Relaxed surfaces of Sr3Ge3Ga2SnO14 (P321)

Miller indices refer to the conventional cell with roughly a = 8.4 Å, c = 5.1 Å. A slab's termination, or an adsorbate's site, needn't be the most stable one. Unless it was free, the lattice is the bulk crystal's, which may come from another functional.

A (10-10) slab (8 Ga, 12 Ge, 56 O, 4 Sn and 12 Sr atoms), relaxed in r2SCAN:
92
Lattice="8.388 0 0 0 10.1973 0 0 0 29.245" pbc="T T F"
O 4.202 8.419 7.285
O 3.924 3.256 7.379
O 7.03 1.995 7.493
Sr 5.966 4.096 7.568
Sr 5.754 10.112 7.706
O 1.697 7.066 8.121
O 1.69 1.717 8.278
Ge 3.365 7.582 8.487
Ga 8.351 1.467 8.556
Ge 3.129 2.553 8.706
O 8.188 9.781 8.898
O 4.346 6.193 9.011
Ga 0.749 8.256 9.072
O 4.249 1.199 9.2
O 2.638 8.784 9.84
O 2.749 3.756 10.014
O 5.748 3.822 10.003
O 5.555 8.876 9.97
O 7.962 7.181 10.122
O 7.961 2.105 10.323
Sn 4.195 5.062 10.67
Sn 4.084 10.131 10.735
Ge 6.449 7.707 10.929
Ge 6.412 2.571 11.051
Sr 0.595 4.941 11.194
Sr 0.493 0.064 11.452
O 2.709 6.287 11.493
O 2.684 1.185 11.624
O 5.64 6.284 11.585
O 5.578 1.151 11.672
O 7.134 8.569 12.338
O 7.107 3.466 12.427
O 4.252 3.819 12.365
O 4.175 8.895 12.363
Ge 3.058 7.57 12.643
Ge 3.099 2.533 12.682
O 1.593 3.395 13.105
O 1.576 8.456 13.083
O 8.364 5.891 13.447
Ga 8.312 7.658 13.476
O 8.296 0.884 13.63
Ga 8.319 2.657 13.576
Sr 5.883 5.101 13.953
O 3.643 6.669 14.049
Sr 5.86 10.195 13.965
O 3.634 1.678 14.138
O 7.828 8.498 15.062
O 7.837 3.507 15.151
Sr 1.689 5.075 15.247
Sr 1.666 10.178 15.235
Ga 4.125 7.519 15.624
O 4.102 9.293 15.57
Ga 4.118 2.518 15.724
O 4.17 4.285 15.753
O 5.77 1.72 16.117
O 5.787 6.782 16.095
Ge 7.293 7.643 16.518
Ge 7.253 2.607 16.557
O 8.369 1.282 16.837
O 0.058 6.357 16.835
O 2.913 6.71 16.773
O 2.94 1.607 16.862
O 1.384 9.025 17.528
O 1.446 3.892 17.615
O 6.878 8.991 17.577
O 6.903 3.889 17.707
Sr 4.687 10.112 17.749
Sr 4.789 5.235 18.007
Ge 2.218 7.605 18.149
Ge 2.255 2.469 18.271
Sn 8.278 0.045 18.465
Sn 0.001 5.114 18.53
O 3.767 8.071 18.877
O 3.768 2.995 19.078
O 1.361 1.3 19.231
O 1.554 6.354 19.197
O 6.943 6.42 19.186
O 6.832 1.392 19.361
O 0.055 8.977 20.001
Ga 4.943 1.92 20.128
O 0.152 3.983 20.189
O 3.994 0.396 20.302
Ge 7.323 7.623 20.494
Ga 4.157 8.71 20.644
Ge 7.559 2.594 20.713
O 5.884 8.459 20.922
O 5.891 3.11 21.079
Sr 1.56 0.064 21.494
Sr 1.772 6.081 21.632
O 2.836 8.182 21.707
O 8.118 6.92 21.821
O 0.008 1.757 21.915

A (10-11) slab (6 Ga, 9 Ge, 42 O, 3 Sn and 9 Sr atoms), relaxed in r2SCAN with the first 29 atoms held:
69
Lattice="8.388 0 0 4.194 8.875 0 0 0 27.8927" pbc="T T F"
Sr 6.582 0.369 11.675
O 8.254 2.336 11.846
O 5.233 2.967 11.873
Ge 6.265 4.394 11.965
O 5.233 5.821 12.057
O 8.254 6.451 12.084
Sr 6.582 8.418 12.255
O 2.544 2.099 12.482
Ge 9.45 2.889 13.022
Ga 4.194 2.379 13.309
O 4.194 8.323 13.349
O 9.854 4.563 13.41
O 4.806 0.627 13.516
O 7.056 4.373 13.543
Sr 3.611 5.858 14.052
Sn 8.388 5.858 14.052
O 9 2.215 14.588
O 7.056 7.344 14.561
O 9.854 7.154 14.694
Ga 8.388 0.463 14.794
O 4.194 3.393 14.755
Ge 9.45 8.828 15.082
O 6.738 0.742 15.621
Sr 6.582 3.299 15.848
O 8.254 5.266 16.019
O 5.233 5.896 16.047
Ge 6.265 7.323 16.138
O 5.233 8.75 16.23
O 4.06 0.505 16.257
O 5.624 0.265 7.577
O 7.565 3.034 7.849
O 4.872 3.017 7.88
O 6.729 8.025 7.915
Sr 6.212 5.207 8.045
Ge 6.147 1.895 8.068
Ga 8.551 8.273 8.545
O 1.426 1.802 9.1
Ge 1.887 0.136 9.219
O 4.26 5.382 9.246
O 8.832 6.601 9.21
O 6.737 1.528 9.711
Sn 8.265 2.906 9.823
Sr 3.514 3.141 9.83
O 3.525 0.342 10.017
O 4.98 8.206 10.339
O 9.724 4.275 10.406
O 7.014 4.455 10.376
Ga 4.218 6.491 10.591
Ge 9.369 5.969 10.753
O 10.883 6.768 11.279
Sr 2.426 2.456 16.492
O 2.494 4.917 16.995
Ge 9.346 5.747 17.345
Ga 4.211 5.402 17.564
O 8.458 2.295 17.737
O 5.154 3.794 17.711
O 7.066 7.312 17.665
O 9.829 7.394 17.66
Sr 11.999 8.716 18.096
Sn 8.398 8.757 18.374
O 5.89 1.074 18.678
O 8.556 5.093 18.826
O 3.469 1.972 18.857
Ga 7.876 3.421 18.921
O 4.41 6.564 18.889
Ge 5.102 2.599 19.003
Sr 6.561 6.312 19.911
O 6.381 3.434 20.01
O 7.896 8.143 20.119

A (02-21) slab (8 Ga, 12 Ge, 56 O, 4 Sn and 12 Sr atoms), relaxed in r2SCAN with the first 38 atoms held:
92
Lattice="8.388 0 0 -4.194 12.5202 0 0 0 27.0643" pbc="T T F"
O 3.582 0.5 11.466
O 4.194 3.432 11.649
O 0.134 10.277 11.569
Ga 4.194 11.74 11.621
Sr 1.806 2.338 11.736
O 3.156 6.311 12.096
Sn 0 8.305 12.148
Sr 4.777 8.305 12.148
Ge -1.062 11.449 12.129
Ge -1.062 5.162 12.166
O 3.156 10.3 12.199
O 0 0.658 12.646
Sr 6 1.753 12.559
Ga 4.194 4.871 12.674
O 0.134 6.334 12.726
O -0.612 3.591 12.829
O 5.844 5.696 12.959
O -1.466 8.938 13.448
O 1.332 8.804 13.637
Ge 2.123 10.382 13.627
O 1.332 11.96 13.617
O -1.466 11.825 13.805
O 1.65 2.547 14.294
O 3.582 4.652 14.424
O 4.328 1.91 14.527
Ga 0 3.372 14.579
O 4.194 7.585 14.607
Sr 1.806 6.491 14.695
Ge 3.132 3.081 15.087
Ge -1.062 9.315 15.124
O 3.156 10.464 15.054
Sr -3.611 12.458 15.106
Sn 0 12.458 15.106
O 7.35 1.933 15.157
Sr 6 5.905 15.517
O 0 4.811 15.604
Ga 4.194 9.024 15.632
O 0.134 10.486 15.685
O 1.218 0.496 7.629
O 1.408 3.61 7.734
Ge 1.727 1.975 8.244
O 7.041 2.805 8.293
O 5.816 6.635 8.427
O -0.681 8.943 8.477
O 0.106 6.171 8.61
Sr -2.33 10.809 8.621
Ga 4.296 7.499 8.784
O -0.027 11.697 8.784
O 3.275 2.096 9.07
Sn 0.031 4.244 9.072
Ge -1.073 7.391 9.073
O 4.014 9.185 9.051
Ge 7.381 1.325 9.311
Sr 4.855 3.992 9.338
O 3.266 6.116 9.317
Sr 1.526 9.997 9.345
Ga 4.242 0.645 9.719
O 0.542 2.126 9.791
O 3.533 12.151 9.774
O 5.842 1.508 10.159
O -1.427 4.664 10.507
O 1.338 4.656 10.64
Ge 2.115 6.224 10.664
O 1.384 7.827 10.681
O -1.479 7.646 10.835
O -2.557 10.914 11.298
O -0.643 7.76 15.771
O -2.57 9.912 15.91
O 2.729 0.559 16.475
O 5.559 0.429 16.601
Ge 6.318 2.011 16.589
O 5.529 3.572 16.585
O 2.603 3.425 16.736
O 4.083 5.838 16.809
O 1.489 6.761 17.314
O 3.69 8.549 17.548
Ga -0.279 7.476 17.64
Sr 1.517 10.684 17.837
Sn 4.083 4.128 17.917
Sr 0.4 4.412 17.91
Ge 3.146 6.874 17.852
O 7.443 2.161 17.961
O -1.282 6.045 18.002
O 4.036 11.647 18.02
Ge 3.192 0.959 18.206
Ga 0.141 0.792 18.411
O -0.182 9.07 18.423
Sr -2.221 10.246 18.397
O 4.288 2.286 18.675
O -0.513 11.947 18.812
O 1.66 1.552 18.93
O 3.228 5.564 19.146

A (11-21) slab (8 Ga, 12 Ge, 56 O, 4 Sn and 12 Sr atoms), relaxed in r2SCAN with the first 39 atoms held:
92
Lattice="9.8161 0 0 -0.9355 9.7714 0 0 0 28.5254" pbc="T T F"
O 8.33 4.273 11.929
Ga 0.359 3.995 11.988
Ga 4.002 0.804 12.061
Sr 7.338 1.923 12.25
Sr 1.215 7.487 12.25
O 0.447 2.15 12.258
O 5.842 5.399 12.344
O 8.538 6.993 12.734
Ge 7.528 5.549 12.844
Ge 4.806 8.023 12.844
O 1.276 5.005 13.11
O 4.389 9.722 13.066
Sr 3.754 4.13 13.194
O 3.027 1.672 13.395
O 3.46 7.041 13.42
O 0.041 9.473 13.422
Ge 1.296 1.426 13.624
Sn 7.945 8.742 13.644
O 6.147 7.792 13.969
O 5.733 2.708 14.178
O 8.402 0.846 14.347
O 7.609 5.138 14.557
O 0.939 2.406 15.047
Ga 3.007 6.909 15.227
O 1.162 7.187 15.168
Ga 6.651 3.718 15.3
Sr 4.799 0.63 15.489
Sr 0.17 4.837 15.489
O 3.095 5.064 15.497
O 8.49 8.313 15.583
O 2.306 0.135 15.973
Ge 8.39 1.165 16.083
Ge 0.36 8.463 16.083
O 7.973 2.864 16.305
O 3.925 7.919 16.349
Sr 6.402 7.044 16.433
O 5.675 4.587 16.634
O 7.043 0.183 16.659
O 3.625 2.615 16.661
O -0.545 6.323 7.885
O 1.214 9.136 8.193
O 5.357 1.445 8.67
Ga 0.308 7.656 8.669
O 3.815 6.014 8.849
Ga 7.098 1.065 8.996
Sr 3.331 8.557 9.052
O 6.255 9.049 9.094
O 3.081 3.239 9.161
Sr 8.395 4.623 9.182
O 8.392 2.054 9.607
Ge 4.712 2.829 9.604
O 5.91 4.114 9.575
Sr 1.243 1.13 9.655
Ge 2.408 5.105 9.738
O 1.531 6.713 9.889
O -0.767 8.605 10.004
O 0.889 4.134 10.181
O 7.054 6.61 10.157
Ge 7.365 8.34 10.296
Sn 5.172 5.856 10.389
O 2.07 9.593 10.992
O 4.741 7.749 11.13
O 3.459 5.044 11.163
O 4.92 2.228 11.293
O 7.103 9.27 11.83
Ge 3.956 4.424 16.832
Sn 1.584 1.89 16.854
O 9.674 0.958 17.28
O 8.362 5.722 17.533
O 1.359 3.791 17.611
O 0.405 8.147 17.859
O 4.796 0.356 18.291
O 3.669 5.4 18.258
Ga 6.658 0.052 18.464
Ge 3.969 1.851 18.528
Sr 2.918 7.751 18.547
O 5.65 7.976 18.637
Sr 7.636 3.525 18.695
Ga -0.595 6.761 18.692
O 2.312 1.387 18.753
O 4.981 3.013 19.272
Ge 1.18 4.21 19.388
O 7.575 1.118 19.504
O 0.9 5.958 19.46
Sr -0.006 0.669 19.763
O 6.373 5.248 19.775
O -0.065 3.135 19.898
Ge 6.317 7.008 19.963
O 8.001 7.594 20.006
Sn 4.367 4.848 20.088
O 2.605 3.987 20.449
O 4.689 6.812 20.797

A (12-31) slab (10 Ga, 15 Ge, 70 O, 5 Sn and 15 Sr atoms), relaxed in r2SCAN with the first 42 atoms held:
115
Lattice="9.8161 0 0 -1.7128 13.0924 0 0 0 27.9317" pbc="T T F"
Ga 3.165 11.79 11.823
Ge 7.585 0.333 12.214
Sn 7.168 3.625 12.199
O 5.853 0.143 12.491
Sr 6.062 9.765 12.535
Ga -0.359 8.552 12.575
O 1.486 8.533 12.858
Sr -0.17 12.137 12.904
O 7.942 1.883 12.979
O 5.255 3.51 12.954
O 3.926 6.097 13.016
O -0.811 6.783 12.965
O 6.721 12.178 13.127
O 0.907 3.193 13.252
O 2.207 11.259 13.336
O 3.147 1.066 13.403
O -1.276 9.808 13.412
Sr 1.433 5.689 13.576
O 6.317 7.435 13.63
O 3.974 9.107 13.913
O 7.646 4.591 13.954
Ge 7.658 6.355 14.02
Ge 2.288 9.623 13.989
Ga 2.23 2.322 14.241
Ge 4.936 3.958 14.632
Sn 4.519 7.25 14.616
O 3.205 3.767 14.908
Sr 5.127 0.297 14.952
Ga 6.809 12.177 14.992
Sr 8.711 2.67 15.321
O -1.162 12.158 15.275
O 5.294 5.508 15.397
O 2.607 7.135 15.371
O 1.278 9.722 15.434
O 6.357 10.408 15.382
O 5.786 2.711 15.544
O 8.075 6.818 15.669
O 7.604 0.34 15.829
O 1.272 1.792 15.753
O 0.499 4.691 15.821
Sr -1.215 9.314 15.993
O 3.669 11.06 16.047
Sr 1.672 2.592 8.083
Ga 4.975 0.824 8.18
O 6.752 0.788 8.198
O 7.312 3.69 8.159
Sr 5.155 4.745 8.211
O 2.538 4.778 8.189
O 2.647 12.216 8.198
O 4.073 2.272 8.507
O 4.347 8.925 8.551
O 7.769 11.339 8.616
O 6.596 6.622 8.796
O 1.767 0.22 8.861
Sr 5.195 11.142 8.906
O 9.216 1.723 8.986
Ge 7.503 2.235 9.008
O 0.603 10.397 9.157
Ge 1.199 12.034 9.233
Ga 5.73 8.077 9.346
Ge -1.262 10.113 9.838
Sn 8.041 13.009 9.787
Ga 2.344 5.022 9.954
Sr 8.632 6.215 10.144
O 6.873 9.411 10.094
Sr 2.464 8.576 10.255
O 1.828 3.213 10.539
O 4.158 4.81 10.534
O 6.601 2.419 10.588
O 6.14 12.896 10.58
O -0.491 8.646 10.681
O 1.396 6.269 10.797
O 1.812 12.591 10.824
O 4.811 7.633 10.976
O 4.06 10.494 11.04
O -1.115 11.462 10.973
Sr 4.075 2.1 11.194
O 8.972 3.874 11.241
O 0.418 1.014 11.527
Ge 0.478 2.761 11.576
O 6.635 5.491 11.581
Ge 4.935 6.006 11.565
Ge 1.329 0.182 16.332
O 5.074 8.214 16.357
Ge 4.987 9.946 16.387
O 1.338 12.876 16.616
Ga -0.442 5.927 16.72
Ge 2.283 7.42 17.122
Sn 1.959 10.614 17.159
Sr 2.673 4.132 17.282
O 0.521 7.396 17.26
Ga 5.916 2.788 17.394
O 5.396 0.972 17.703
O 7.748 2.463 17.693
Sr 5.809 6.287 17.814
O 2.751 8.984 17.831
O 0.477 0.128 17.944
O -0.035 10.694 17.91
O 3.227 6.287 17.997
O 5.416 10.575 18.01
Ge 3.869 0.363 18.226
O 5.019 4.032 18.193
Sr 5.838 13.042 18.206
O 0.709 3.167 18.315
O 8.411 5.104 18.257
O 7.348 8.168 18.425
Ge 8.813 3.471 18.686
O 2.917 1.683 18.817
O 2.367 11.84 18.787
Ga 6.744 9.69 18.857
Ge -0.76 11.738 19.09
Sn 1.016 1.595 19.539
O 7.487 11.196 19.589
O 8.972 2.289 20.093
O -0.235 12.858 20.323
